Relaxed crystal structures

Nd3Co13B2 (P6/mmm), relaxed in r2SCAN:
{"group": "P6/mmm", "cell": {"a": 5.101, "c": 10.603}, "sites": [["Nd", "1a", 0, 0, 0], ["Nd", "2e", 0, 0, 0.3215], ["Co", "3g", 0.5, 0, 0.5], ["Co", "4h", "1/3", "2/3", 0.3219], ["Co", "6i", 0.5, 0, 0.1364], ["B", "2c", "1/3", "2/3", 0]]}
